Relaxed structures from a DFT study of Mg on Zr's site in HfZrO4 (P21)

They can include metastable forms and reference structures, such as a clean host or a free molecule. Learned potentials proposed many of the starting structures, and made any amorphous part.

A periodic cell (Hf16MgO64Zr15, charge -2), relaxed in r2SCAN:
96
Lattice="-0.0046 0 10.5321 10.0993 0 5.2652 -0.0023 10.1551 5.266" pbc="T T T"
O 2.181 0.605 1.903
Mg 1.252 2.448 2.427
Zr 3.855 0.002 2.792
O 2.884 3.262 3.375
O 0.185 6.384 3.847
O 0.191 1.3 3.895
O 5.236 1.271 3.859
O 0.087 3.895 4.149
O 2.868 0.718 4.577
O 7.887 0.746 4.562
O 2.841 5.82 4.575
Hf 3.841 2.546 5.055
Hf 1.149 0.05 5.411
Hf 6.218 0.006 5.439
Hf 1.155 5.077 5.423
O 2.182 8.311 5.939
O 2.184 3.277 5.975
O 7.232 3.267 5.961
O 9.881 1.244 6.458
O 4.845 1.268 6.466
O 4.851 6.348 6.454
O 4.856 3.814 6.669
O 2.144 0.713 7.186
O 7.208 0.707 7.187
O 2.144 5.776 7.2
O 7.206 5.774 7.192
Zr 6.218 2.541 7.728
Zr 1.18 2.56 7.75
Zr 1.183 7.623 7.727
Zr 6.236 7.612 7.733
Zr 3.858 0.02 8.059
Zr 8.96 0.06 8.063
Zr 3.853 5.084 8.067
Zr 8.956 5.052 8.05
O 2.902 3.24 8.601
O 7.909 3.239 8.609
O 2.901 8.294 8.595
O 7.937 8.342 8.599
O 0.179 1.292 9.148
O 5.235 1.262 9.123
O 5.22 6.344 9.109
O 0.164 6.362 9.121
O 0.211 3.822 9.332
O 5.232 3.813 9.348
O 0.201 8.902 9.321
O 5.247 8.877 9.343
O 7.892 0.737 9.826
O 2.839 0.757 9.823
O 2.837 5.822 9.831
O 7.879 5.853 9.823
Hf 8.944 2.549 10.35
Hf 3.854 2.552 10.39
Hf 3.863 7.611 10.367
Hf 8.921 7.623 10.351
Hf 1.17 0.014 10.731
Hf 6.218 0.003 10.693
Hf 1.171 5.051 10.75
Hf 6.229 5.079 10.696
O 2.248 3.346 11.233
O 7.266 3.292 11.243
O 2.192 8.382 11.216
O 7.244 8.356 11.226
O 4.856 1.274 11.726
O 4.867 6.347 11.702
O 9.893 6.349 11.718
O 9.887 1.295 11.758
O 4.862 8.885 11.944
O 9.911 8.879 11.935
O 4.899 3.808 11.953
O 9.923 3.818 11.975
O 7.202 0.703 12.448
O 2.161 5.848 12.454
O 7.212 5.787 12.458
Zr 6.248 2.548 13.012
Zr 6.228 7.615 13.002
Zr 1.165 7.663 12.982
Zr 8.914 0.035 13.346
Zr 3.802 5.015 13.334
Zr 8.918 5.086 13.336
O 7.95 3.251 13.892
O 2.881 8.343 13.871
O 7.937 8.33 13.868
O 5.206 6.334 14.376
O 5.261 3.803 14.605
O 0.181 8.913 14.591
O 5.239 8.884 14.597
O 7.885 5.829 15.101
Hf 3.866 7.606 15.612
Hf 8.924 7.631 15.613
Hf 8.958 2.561 15.678
Hf 6.216 5.072 15.97
O 7.241 8.351 16.489
O 9.901 6.384 16.999
O 9.872 3.836 17.164
O 4.863 8.88 17.198
O 9.899 8.922 17.181

A periodic cell (Hf16MgO64Zr15), relaxed in r2SCAN:
96
Lattice="-0.0046 0 10.5321 10.0993 0 5.2652 -0.0023 10.1551 5.266" pbc="T T T"
O 2.133 0.551 1.93
Mg 0.929 2.373 2.464
Zr 3.837 0.001 2.795
O 0.15 1.266 3.915
O 5.248 1.273 3.9
O 0.2 6.383 3.851
O 0.134 3.865 4.131
O 2.84 0.824 4.535
O 2.845 5.772 4.493
O 7.908 0.74 4.568
Hf 3.942 2.446 5.236
Hf 1.149 0.058 5.411
Hf 1.165 5.091 5.415
O 7.195 3.236 5.935
O 2.23 3.283 5.886
O 2.175 8.278 5.932
O 4.882 1.234 6.512
O 9.863 1.25 6.462
O 4.845 6.314 6.457
O 4.863 3.771 6.726
O 7.206 0.68 7.204
O 2.196 0.768 7.169
O 7.195 5.744 7.182
O 2.161 5.768 7.189
Zr 1.187 7.63 7.723
Zr 6.237 7.595 7.748
Zr 6.28 2.531 7.757
Zr 1.185 2.561 7.754
Zr 8.942 0.026 8.076
Zr 3.854 5.09 8.095
Zr 8.963 5.06 8.064
O 7.965 3.226 8.594
O 2.898 8.298 8.613
O 7.934 8.339 8.609
O 2.864 3.269 8.734
O 0.186 1.306 9.137
O 5.221 6.337 9.135
O 0.174 6.358 9.15
O 5.237 1.262 9.152
O 5.289 3.799 9.336
O 0.204 8.891 9.328
O 0.229 3.818 9.36
O 5.232 8.877 9.354
O 7.878 0.733 9.844
O 2.845 0.774 9.844
O 2.828 5.819 9.839
O 7.906 5.837 9.814
Hf 3.991 2.512 10.351
Hf 8.955 2.546 10.369
Hf 3.849 7.623 10.371
Hf 8.944 7.623 10.354
Hf 1.175 0.008 10.743
Hf 1.099 5.148 10.736
Hf 6.265 5.083 10.7
Hf 6.257 10.123 10.702
O 7.281 3.288 11.246
O 7.255 8.337 11.23
O 2.209 8.445 11.228
O 2.371 3.37 11.478
O 9.896 6.347 11.734
O 4.869 6.359 11.726
O 4.858 1.262 11.758
O 9.909 1.299 11.769
O 4.935 3.828 11.923
O 9.907 8.872 11.933
O 9.95 3.815 11.984
O 4.873 8.88 11.959
O 2.172 5.938 12.382
O 7.202 0.723 12.468
O 7.217 5.794 12.458
Zr 6.235 2.543 13.019
O 2.625 3.367 12.98
Zr 6.249 7.637 13.011
Zr 1.163 7.689 12.991
Zr 3.866 5.173 13.225
Zr 8.917 0.032 13.349
Zr 8.916 5.093 13.338
Zr 3.853 10.14 13.358
O 7.904 3.286 13.913
O 2.89 8.336 13.884
O 7.944 8.328 13.885
O 5.25 6.339 14.387
O 4.995 3.791 14.588
O 0.187 8.921 14.591
O 5.236 8.879 14.62
O 7.886 5.816 15.114
Hf 3.87 7.583 15.631
Hf 8.911 7.644 15.623
Hf 8.951 2.558 15.665
Hf 6.204 5.049 15.97
Hf 6.232 10.13 15.992
O 7.24 8.348 16.513
O 9.885 6.403 17.014
O 9.895 3.844 17.149
O 4.854 8.857 17.216
O 9.902 8.932 17.181

A periodic cell (Hf16MgO64Zr15, charge -1, atomic moments summing to 0.9 μB), relaxed in r2SCAN:
96
Lattice="-0.0046 0 10.5321 10.0993 0 5.2652 -0.0023 10.1551 5.266" pbc="T T T"
O 2.166 0.617 1.92
Mg 1.144 2.417 2.417
O 2.771 3.277 3.342
O 5.229 1.279 3.849
O 0.187 1.299 3.889
O 0.193 6.385 3.852
O 0.102 3.887 4.141
O 2.876 0.726 4.573
O 7.891 0.744 4.558
O 2.853 5.796 4.552
Hf 3.905 2.507 5.091
Hf 1.156 0.052 5.406
Hf 1.148 5.099 5.417
O 2.218 3.278 5.903
O 2.182 8.306 5.943
O 7.224 3.261 5.955
O 9.88 1.25 6.462
O 4.854 1.264 6.46
O 4.849 6.339 6.461
O 4.856 3.799 6.683
O 2.151 0.722 7.183
O 7.205 0.704 7.189
O 2.146 5.769 7.192
O 7.205 5.767 7.194
Zr 6.233 2.539 7.736
Zr 1.166 2.55 7.749
Zr 1.183 7.624 7.73
Zr 6.24 7.609 7.738
Zr 3.844 10.152 8.049
Zr 3.853 0.005 8.061
Zr 8.962 0.056 8.063
Zr 3.851 5.089 8.075
Zr 8.962 5.055 8.052
O 2.881 3.244 8.618
O 7.92 3.243 8.605
O 2.906 8.291 8.595
O 7.943 8.341 8.598
O 0.182 1.295 9.14
O 5.225 1.265 9.121
O 5.221 6.343 9.12
O 0.172 6.355 9.133
O 0.225 3.815 9.346
O 0.207 8.9 9.319
O 5.247 8.88 9.339
O 5.238 3.809 9.354
O 7.892 0.741 9.825
O 2.843 0.753 9.825
O 2.838 5.816 9.837
O 7.883 5.852 9.827
Hf 8.951 2.549 10.343
Hf 8.929 7.629 10.348
Hf 3.891 2.531 10.375
Hf 3.862 7.616 10.365
Hf 1.175 0.016 10.739
Hf 6.239 5.081 10.703
Hf 6.232 10.148 10.7
Hf 1.16 5.068 10.753
O 7.264 3.293 11.243
O 2.196 8.384 11.221
O 7.251 8.354 11.228
O 2.261 3.313 11.298
O 4.864 1.269 11.721
O 4.866 6.351 11.719
O 9.891 6.352 11.724
O 9.895 1.301 11.755
O 4.869 8.885 11.944
O 9.915 8.879 11.934
O 4.872 3.802 11.97
O 9.946 3.822 11.975
O 2.17 5.845 12.45
O 7.204 0.709 12.451
O 7.209 5.787 12.467
Zr 6.255 2.548 13.006
Zr 6.246 7.635 13.005
Zr 1.167 7.67 12.986
Zr 8.916 0.033 13.342
Zr 3.853 5.114 13.308
Zr 8.92 5.089 13.341
O 7.952 3.256 13.89
O 2.892 8.329 13.872
O 7.947 8.332 13.873
O 5.22 6.35 14.382
O 5.209 3.81 14.597
O 0.19 8.918 14.588
O 5.241 8.887 14.601
O 7.889 5.822 15.107
Hf 3.872 7.61 15.625
Hf 8.926 7.634 15.616
Hf 8.959 2.56 15.677
Hf 6.218 5.068 15.978
Hf 6.228 10.148 15.964
O 7.244 8.348 16.496
O 9.911 6.385 17.001
O 9.88 3.833 17.168
O 4.863 8.874 17.198
O 9.905 8.923 17.18

A periodic cell (Hf32MgO128Zr31, charge -2), relaxed in r2SCAN:
192
Lattice="10.1016 -10.1551 -0.0009 -10.1016 -10.1551 0.0009 -10.097 0 -10.5312" pbc="T T T"
Hf -13.978 -10.147 -10.358
Hf -8.923 -10.137 -10.36
Hf -3.862 -10.149 -10.352
Hf -13.98 -5.067 -10.352
Hf -8.918 -5.065 -10.355
Hf -8.917 -15.267 -10.315
Hf -13.961 -15.232 -10.347
Hf -19.024 -10.132 -10.325
O -7.85 -16.972 -9.83
O -12.941 -11.951 -9.831
O -2.852 -11.957 -9.834
O -7.888 -11.92 -9.833
O -12.934 -6.865 -9.819
O -7.894 -6.872 -9.826
O -2.862 -6.889 -9.839
O -7.91 -1.837 -9.847
O -5.234 -13.955 -9.345
O -10.282 -13.932 -9.326
O -15.337 -8.873 -9.332
O -10.292 -8.865 -9.322
O -5.249 -8.882 -9.331
O -0.21 -8.902 -9.338
O -10.293 -3.802 -9.329
O -5.24 -3.804 -9.331
O -10.316 -16.475 -9.169
O -5.197 -16.492 -9.112
O -15.324 -11.423 -9.126
O -10.28 -11.397 -9.129
O -5.226 -11.419 -9.115
O -0.182 -11.426 -9.123
O -10.273 -6.333 -9.116
O -5.232 -6.342 -9.122
O -7.923 -19.696 -8.62
O -12.982 -14.532 -8.601
O -7.929 -14.464 -8.609
O -2.884 -14.519 -8.603
O -12.987 -9.442 -8.608
O -7.941 -9.435 -8.603
O -2.89 -9.447 -8.6
O -7.945 -4.378 -8.597
Mg -8.848 -17.858 -8.102
Zr -13.954 -12.693 -8.06
Zr -8.92 -12.663 -8.066
Zr -3.865 -12.688 -8.051
Zr -13.965 -7.602 -8.05
Zr -8.912 -7.595 -8.057
Zr -3.857 -7.61 -8.064
Zr -8.911 -2.518 -8.067
Zr -11.23 -15.261 -7.742
Zr -6.293 -15.29 -7.717
Zr -16.351 -10.143 -7.738
Zr -11.282 -10.13 -7.725
Zr -6.23 -10.142 -7.73
Zr -1.127 -10.083 -7.729
Zr -11.282 -5.058 -7.727
Zr -6.226 -5.062 -7.729
O -7.212 -17.044 -7.152
O -12.256 -11.963 -7.189
O -7.213 -11.962 -7.179
O -2.151 -11.975 -7.191
O -12.246 -6.903 -7.184
O -7.202 -6.905 -7.185
O -2.175 -6.912 -7.187
O -7.19 -1.857 -7.195
O -4.886 -13.969 -6.673
O -9.914 -13.925 -6.674
O -14.964 -8.88 -6.669
O -9.917 -8.866 -6.661
O -4.873 -8.877 -6.666
O -9.917 -3.793 -6.668
O -4.871 -3.803 -6.67
O 0.201 -8.849 -6.634
O -4.83 -16.503 -6.453
O -14.944 -11.424 -6.455
O -9.909 -11.396 -6.459
O -4.852 -11.416 -6.457
O 0.209 -11.406 -6.473
O -9.899 -6.329 -6.46
O -4.857 -6.337 -6.457
O 0.101 -6.26 -6.379
O -2.202 -14.48 -5.964
O -12.304 -9.397 -5.96
O -7.254 -9.4 -5.962
O -2.202 -9.409 -5.969
O -7.247 -4.338 -5.96
O -2.212 -4.303 -5.968
O -7.264 -14.471 -5.95
O 2.877 -9.44 -5.947
Hf -6.259 -17.761 -5.473
Hf -11.277 -12.687 -5.439
Hf -6.225 -12.691 -5.44
Hf -1.173 -12.671 -5.449
Hf -11.272 -7.6 -5.428
Hf -6.219 -7.603 -5.426
Hf -1.144 -7.602 -5.446
Hf -6.225 -2.527 -5.431
Hf -8.941 -15.23 -5.097
Hf -3.885 -15.22 -5.097
Hf -13.989 -10.138 -5.093
Hf -8.926 -10.144 -5.087
Hf -3.868 -10.144 -5.098
Hf 1.157 -10.106 -5.118
Hf -8.927 -5.06 -5.091
Hf -3.861 -5.07 -5.098
O -2.84 -17.016 -4.557
O -7.897 -11.941 -4.56
O -2.849 -11.947 -4.564
O 2.197 -11.947 -4.574
O -7.9 -6.865 -4.567
O -2.841 -6.862 -4.557
O -2.845 -1.784 -4.56
O 2.194 -6.868 -4.541
O -5.244 -13.945 -4.064
O -0.196 -13.943 -4.073
O -10.294 -8.868 -4.061
O -5.243 -8.872 -4.066
O 4.859 -8.868 -4.062
O -5.239 -3.795 -4.068
O -0.197 -3.792 -4.063
O -0.205 -8.862 -4.039
O -5.227 -16.486 -3.858
O -0.177 -16.486 -3.865
O -10.28 -11.407 -3.854
O -5.228 -11.411 -3.857
O -0.183 -11.403 -3.871
O 4.87 -11.41 -3.858
O -5.231 -6.333 -3.856
O -0.173 -6.334 -3.811
O -2.888 -19.593 -3.342
O -7.944 -14.51 -3.323
O -2.892 -14.516 -3.341
O 2.158 -14.515 -3.346
O -7.942 -9.439 -3.34
O -2.895 -9.444 -3.339
O 2.152 -9.439 -3.341
O -2.892 -4.36 -3.335
Zr -3.862 -17.753 -2.791
Zr -8.918 -12.671 -2.791
Zr -3.865 -12.677 -2.795
Zr 1.185 -12.671 -2.804
Zr -8.917 -7.593 -2.789
Zr -3.867 -7.594 -2.796
Zr 1.186 -7.598 -2.783
Zr -3.866 -2.516 -2.796
Zr -6.233 -15.216 -2.47
Zr -1.179 -15.218 -2.461
Zr -6.231 -10.133 -2.458
Zr -1.18 -10.132 -2.466
Zr 3.868 -10.13 -2.473
Zr -6.237 -5.057 -2.457
Zr -1.184 -5.057 -2.458
Zr -11.283 -10.131 -2.449
O -2.151 -17.053 -1.911
O -7.2 -11.981 -1.922
O -2.153 -11.977 -1.924
O 2.895 -11.974 -1.927
O -7.196 -6.907 -1.937
O -2.16 -6.9 -1.91
O 2.898 -6.897 -1.911
O -2.155 -1.826 -1.919
O -4.868 -13.954 -1.402
O 0.173 -13.947 -1.411
O -9.918 -8.865 -1.396
O -4.859 -8.88 -1.407
O 0.181 -8.873 -1.389
O 5.231 -8.872 -1.4
O -4.865 -3.795 -1.409
O 0.184 -3.796 -1.396
O -4.853 -16.487 -1.193
O 0.217 -16.487 -1.216
O -9.905 -11.409 -1.192
O -4.852 -11.414 -1.196
O 0.198 -11.407 -1.2
O 5.243 -11.411 -1.193
O -4.859 -6.333 -1.188
O 0.194 -6.333 -1.176
O -2.201 -14.482 -0.697
O 2.844 -14.477 -0.707
O -7.254 -9.398 -0.705
O -2.2 -9.407 -0.694
O 2.847 -9.397 -0.702
O 7.897 -9.414 -0.699
O -2.199 -4.328 -0.69
O 2.859 -4.338 -0.69
Hf -6.221 -12.689 -0.166
Hf -1.162 -12.69 -0.168
Hf 3.875 -12.695 -0.164
Hf -1.175 -7.605 -0.16
Hf 3.886 -7.604 -0.167
Hf -1.17 -2.522 -0.161
Hf -1.132 -17.748 -0.125
Hf -6.247 -7.599 -0.145

A periodic cell (Hf32MgO128Zr31), relaxed in r2SCAN:
192
Lattice="10.1016 -10.1551 -0.0009 -10.1016 -10.1551 0.0009 -10.097 0 -10.5312" pbc="T T T"
Hf -13.959 -10.169 -10.353
Hf -8.93 -10.125 -10.368
Hf -3.866 -10.149 -10.359
Hf -13.938 -5.066 -10.371
Hf -8.919 -5.066 -10.357
Hf -13.966 -15.233 -10.347
Hf -8.991 -15.157 -10.337
Hf -19.016 -10.147 -10.326
O -7.91 -1.851 -9.855
O -2.843 -11.954 -9.839
O -12.951 -11.95 -9.829
O -7.899 -11.893 -9.843
O -12.925 -6.875 -9.832
O -7.894 -6.874 -9.835
O -2.854 -6.885 -9.839
O -7.707 -16.934 -9.585
O -10.31 -13.909 -9.332
O -5.231 -13.943 -9.346
O -15.333 -8.882 -9.318
O -10.294 -8.86 -9.331
O -5.255 -8.879 -9.337
O -0.241 -8.907 -9.336
O -10.292 -3.804 -9.332
O -5.24 -3.806 -9.334
O -10.278 -16.466 -9.187
O -5.154 -16.471 -9.153
O -15.33 -11.424 -9.126
O -10.292 -11.388 -9.143
O -5.23 -11.418 -9.121
O -0.186 -11.435 -9.131
O -10.277 -6.335 -9.115
O -5.233 -6.344 -9.118
O -7.924 -14.379 -8.685
O -7.964 -19.73 -8.609
O -12.987 -14.532 -8.604
O -2.881 -14.51 -8.619
O -2.913 -9.465 -8.599
O -12.991 -9.432 -8.604
O -7.948 -9.434 -8.605
O -7.942 -4.379 -8.6
Mg -9.173 -17.937 -8.072
O -7.464 -16.94 -8.096
Zr -13.966 -12.695 -8.052
Zr -3.845 -12.662 -8.066
Zr -8.927 -12.633 -8.072
Zr -13.973 -7.612 -8.059
Zr -8.913 -7.596 -8.06
Zr -3.867 -7.615 -8.063
Zr -8.912 -2.521 -8.068
Zr -6.23 -15.132 -7.847
Zr -11.249 -15.262 -7.744
Zr -16.372 -10.149 -7.744
Zr -11.28 -10.13 -7.732
Zr -6.235 -10.139 -7.736
Zr -1.17 -10.13 -7.729
Zr -11.283 -5.055 -7.729
Zr -6.232 -5.068 -7.726
O -12.263 -11.962 -7.189
O -7.205 -11.974 -7.191
O -2.149 -11.988 -7.186
O -12.31 -6.872 -7.159
O -7.215 -6.899 -7.168
O -2.162 -6.923 -7.202
O -7.198 -1.845 -7.182
O -4.847 -13.966 -6.689
O -9.916 -13.936 -6.692
O -9.925 -8.864 -6.666
O -4.884 -8.88 -6.666
O -9.923 -3.804 -6.667
O -4.874 -3.806 -6.666
O -14.958 -8.878 -6.64
O 0.146 -8.896 -6.625
O -5.103 -16.515 -6.484
O -14.955 -11.425 -6.451
O -9.907 -11.397 -6.468
O -4.86 -11.424 -6.462
O 0.203 -11.426 -6.47
O -9.918 -6.339 -6.452
O -4.855 -6.343 -6.453
O -9.973 -16.456 -6.421
O -7.262 -14.514 -6.049
O -2.213 -14.494 -5.961
O -12.29 -9.409 -5.962
O -7.261 -9.402 -5.961
O -2.227 -9.414 -5.969
O 2.845 -9.346 -5.995
O -7.255 -4.336 -5.955
O -2.21 -4.317 -5.974
Hf -6.229 -12.706 -5.453
Hf -1.155 -7.611 -5.45
Hf -11.271 -12.695 -5.449
Hf -1.174 -12.688 -5.44
Hf -11.273 -7.61 -5.423
Hf -6.222 -7.61 -5.426
Hf -6.222 -2.535 -5.426
Hf -6.157 -17.867 -5.303
Hf -3.9 -15.255 -5.118
Hf -8.938 -15.222 -5.138
Hf -13.945 -10.182 -5.097
Hf -3.882 -10.156 -5.099
Hf -8.928 -10.145 -5.088
Hf 1.151 -10.116 -5.129
Hf -8.927 -5.071 -5.09
Hf -3.869 -5.067 -5.097
O 2.229 -6.869 -4.696
O -2.881 -17.049 -4.586
O -7.897 -11.955 -4.579
O -2.852 -11.955 -4.568
O 2.21 -11.923 -4.567
O -2.841 -6.86 -4.566
O -2.84 -1.805 -4.563
O -7.888 -6.861 -4.521
O -5.249 -13.982 -4.093
O -0.195 -13.948 -4.062
O -10.287 -8.866 -4.055
O -5.247 -8.884 -4.059
O -0.195 -8.869 -4.051
O -5.243 -3.804 -4.059
O -0.194 -3.798 -4.077
O 4.895 -8.912 -4.023
O -0.188 -16.491 -3.853
O -10.275 -11.413 -3.862
O -5.239 -11.436 -3.863
O -0.182 -11.403 -3.878
O -5.206 -16.525 -3.826
O 4.881 -11.424 -3.849
O -5.243 -6.347 -3.848
O -0.142 -6.338 -3.846
O -7.929 -14.525 -3.369
O -2.903 -14.543 -3.366
O 2.193 -9.407 -3.385
O -2.87 -19.602 -3.344
O 2.157 -14.508 -3.342
O -7.938 -9.44 -3.331
O -2.895 -9.446 -3.345
O -2.889 -4.372 -3.336
Zr -3.823 -17.769 -2.752
Zr -8.914 -12.683 -2.805
Zr -3.868 -12.691 -2.811
Zr 1.182 -12.664 -2.818
Zr -8.921 -7.598 -2.779
Zr -3.841 -7.595 -2.824
Zr 1.192 -7.599 -2.809
Zr -3.861 -2.534 -2.788
Zr -6.232 -15.22 -2.471
Zr -1.187 -15.205 -2.466
Zr -6.234 -10.154 -2.463
Zr 3.865 -10.156 -2.45
Zr -1.181 -10.131 -2.476
Zr -1.164 -5.063 -2.476
Zr -11.27 -10.141 -2.446
Zr -6.243 -5.057 -2.45
O 2.904 -6.908 -1.953
O -2.126 -17.044 -1.921
O -7.202 -11.985 -1.93
O -2.161 -11.982 -1.936
O 2.887 -11.977 -1.924
O -2.137 -6.911 -1.931
O -2.155 -1.826 -1.919
O -7.241 -6.881 -1.792
O -4.868 -13.958 -1.414
O 0.178 -13.937 -1.394
O -9.916 -8.864 -1.388
O -4.846 -8.879 -1.396
O 0.194 -8.863 -1.417
O 5.231 -8.885 -1.4
O -4.874 -3.806 -1.399
O 0.196 -3.798 -1.41
O -4.848 -16.498 -1.187
O 0.243 -16.484 -1.19
O -9.899 -11.413 -1.201
O -4.85 -11.416 -1.2
O 0.194 -11.399 -1.214
O 5.237 -11.423 -1.189
O -4.813 -6.342 -1.222
O 0.208 -6.332 -1.192
O -2.204 -14.477 -0.708
O 2.834 -14.475 -0.705
O -7.242 -9.383 -0.693
O -2.187 -9.421 -0.695
O 2.843 -9.397 -0.713
O 7.887 -9.397 -0.711
O -2.177 -4.334 -0.708
O 2.859 -4.35 -0.707
Hf -6.22 -12.698 -0.171
Hf -1.184 -12.661 -0.184
Hf 3.854 -12.682 -0.167
Hf -6.109 -7.639 -0.198
Hf -1.162 -7.603 -0.173
Hf 3.882 -7.607 -0.17
Hf -1.156 -2.526 -0.169
Hf -1.141 -17.75 -0.136

A periodic cell (Hf32MgO128Zr31, charge -1, atomic moments summing to 0.8 μB), relaxed in r2SCAN:
192
Lattice="10.1016 -10.1551 -0.0009 -10.1016 -10.1551 0.0009 -10.097 0 -10.5312" pbc="T T T"
Hf -13.973 -10.15 -10.361
Hf -8.922 -10.134 -10.363
Hf -3.862 -10.146 -10.356
Hf -13.969 -5.068 -10.355
Hf -8.917 -5.067 -10.357
Hf -8.924 -15.256 -10.311
Hf -13.962 -15.233 -10.35
Hf -19.021 -10.138 -10.328
O -7.833 -16.985 -9.766
O -2.847 -11.955 -9.836
O -12.937 -11.948 -9.832
O -7.888 -11.917 -9.833
O -12.942 -6.865 -9.822
O -7.895 -6.875 -9.838
O -2.864 -6.89 -9.843
O -7.904 -1.835 -9.847
O -5.236 -13.952 -9.333
O -10.274 -13.931 -9.324
O -15.333 -8.876 -9.332
O -10.29 -8.864 -9.329
O -5.251 -8.88 -9.339
O -0.214 -8.902 -9.341
O -10.292 -3.802 -9.331
O -5.238 -3.805 -9.333
O -10.319 -16.475 -9.171
O -5.219 -16.494 -9.087
O -15.32 -11.425 -9.13
O -10.279 -11.396 -9.133
O -5.224 -11.418 -9.119
O -0.18 -11.428 -9.126
O -10.277 -6.334 -9.118
O -5.233 -6.342 -9.124
O -7.928 -19.695 -8.614
O -12.98 -14.531 -8.605
O -7.917 -14.455 -8.615
O -2.886 -14.516 -8.603
O -2.895 -9.452 -8.602
O -12.984 -9.437 -8.611
O -7.942 -9.438 -8.604
O -7.943 -4.381 -8.601
Mg -8.959 -17.885 -8.132
Zr -13.953 -12.695 -8.06
Zr -8.919 -12.653 -8.067
Zr -3.844 -12.665 -8.058
Zr -13.957 -7.604 -8.055
Zr -8.91 -7.595 -8.061
Zr -3.861 -7.61 -8.066
Zr -8.91 -2.523 -8.068
Zr -11.236 -15.258 -7.743
Zr -6.237 -15.181 -7.748
Zr -16.356 -10.156 -7.743
Zr -11.279 -10.13 -7.731
Zr -6.228 -10.14 -7.733
Zr -1.135 -10.091 -7.73
Zr -11.277 -5.054 -7.728
Zr -6.225 -5.063 -7.728
O -7.33 -17.027 -7.177
O -12.254 -11.962 -7.189
O -7.202 -11.974 -7.182
O -2.142 -11.974 -7.189
O -12.257 -6.892 -7.178
O -7.203 -6.905 -7.184
O -2.173 -6.912 -7.192
O -7.189 -1.86 -7.194
O -4.866 -13.95 -6.675
O -9.905 -13.925 -6.673
O -14.969 -8.872 -6.675
O -9.918 -8.864 -6.665
O -4.874 -8.877 -6.669
O -9.916 -3.794 -6.667
O -4.868 -3.804 -6.669
O 0.192 -8.855 -6.641
O -4.89 -16.496 -6.46
O -14.942 -11.424 -6.456
O -9.904 -11.395 -6.464
O -4.849 -11.413 -6.459
O 0.213 -11.408 -6.474
O -9.901 -6.33 -6.459
O -4.856 -6.338 -6.454
O -9.995 -16.418 -6.39
O -7.249 -14.494 -5.975
O -2.202 -14.481 -5.963
O -12.301 -9.397 -5.966
O -7.252 -9.405 -5.963
O -2.203 -9.409 -5.971
O 2.886 -9.432 -5.95
O -7.246 -4.339 -5.958
O -2.208 -4.303 -5.968
Hf -1.147 -7.603 -5.453
Hf -6.189 -17.803 -5.42
Hf -11.275 -12.684 -5.443
Hf -6.217 -12.683 -5.434
Hf -1.167 -12.672 -5.444
Hf -11.266 -7.601 -5.427
Hf -6.218 -7.606 -5.428
Hf -6.22 -2.53 -5.429
Hf -8.95 -15.209 -5.112
Hf -3.877 -15.23 -5.095
Hf -13.969 -10.157 -5.097
Hf -8.924 -10.143 -5.088
Hf -3.867 -10.143 -5.1
Hf 1.164 -10.107 -5.126
Hf -8.923 -5.063 -5.09
Hf -3.86 -5.07 -5.097
O -2.848 -17.025 -4.566
O -7.897 -11.95 -4.568
O -2.846 -11.947 -4.565
O 2.203 -11.943 -4.571
O -7.895 -6.866 -4.558
O -2.836 -6.861 -4.556
O 2.219 -6.867 -4.639
O -2.841 -1.787 -4.559
O -5.241 -13.956 -4.073
O -0.193 -13.944 -4.068
O -10.292 -8.869 -4.062
O -5.241 -8.875 -4.066
O 4.874 -8.878 -4.063
O -5.237 -3.797 -4.063
O -0.2 -3.79 -4.064
O -0.198 -8.861 -4.049
O -5.22 -16.501 -3.851
O -0.179 -16.487 -3.862
O -10.275 -11.409 -3.858
O -5.229 -11.418 -3.861
O -0.178 -11.401 -3.875
O 4.876 -11.412 -3.856
O -5.231 -6.337 -3.848
O -0.15 -6.331 -3.826
O 2.166 -9.425 -3.354
O -2.884 -19.596 -3.344
O -7.94 -14.519 -3.341
O -2.889 -14.524 -3.343
O 2.161 -14.514 -3.342
O -7.939 -9.441 -3.34
O -2.893 -9.444 -3.341
O -2.89 -4.362 -3.334
Zr -3.844 -17.756 -2.778
Zr -8.914 -12.674 -2.793
Zr -3.86 -12.681 -2.798
Zr 1.185 -12.671 -2.807
Zr -8.918 -7.596 -2.789
Zr -3.862 -7.597 -2.798
Zr 1.183 -7.604 -2.794
Zr -3.865 -2.522 -2.791
Zr -6.23 -15.215 -2.472
Zr -1.173 -15.213 -2.458
Zr -6.229 -10.136 -2.46
Zr -1.179 -10.132 -2.472
Zr 3.865 -10.142 -2.469
Zr -6.236 -5.057 -2.451
Zr -1.18 -5.062 -2.464
Zr -11.279 -10.135 -2.45
O -2.141 -17.049 -1.915
O -7.198 -11.985 -1.926
O -2.15 -11.979 -1.926
O 2.894 -11.976 -1.923
O -7.208 -6.902 -1.905
O -2.155 -6.9 -1.914
O 2.897 -6.903 -1.945
O -2.152 -1.828 -1.919
O -4.865 -13.955 -1.407
O 0.182 -13.947 -1.404
O -9.918 -8.868 -1.397
O -4.859 -8.88 -1.406
O 0.186 -8.866 -1.403
O 5.229 -8.877 -1.407
O -4.864 -3.797 -1.399
O 0.185 -3.799 -1.401
O -4.854 -16.49 -1.196
O 0.228 -16.492 -1.205
O -9.9 -11.411 -1.196
O -4.848 -11.415 -1.2
O 0.2 -11.403 -1.204
O 5.244 -11.413 -1.192
O -4.856 -6.337 -1.177
O 0.197 -6.334 -1.183
O -2.198 -14.482 -0.698
O 2.846 -14.48 -0.698
O -7.254 -9.4 -0.703
O -2.195 -9.407 -0.697
O 2.846 -9.398 -0.707
O 7.895 -9.409 -0.706
O -2.198 -4.331 -0.691
O 2.858 -4.342 -0.699
Hf -6.217 -12.692 -0.169
Hf -1.162 -12.688 -0.171
Hf 3.871 -12.688 -0.168
Hf -1.174 -7.603 -0.165
Hf 3.885 -7.604 -0.173
Hf -1.163 -2.522 -0.164
Hf -1.138 -17.75 -0.13
Hf -6.231 -7.612 -0.148
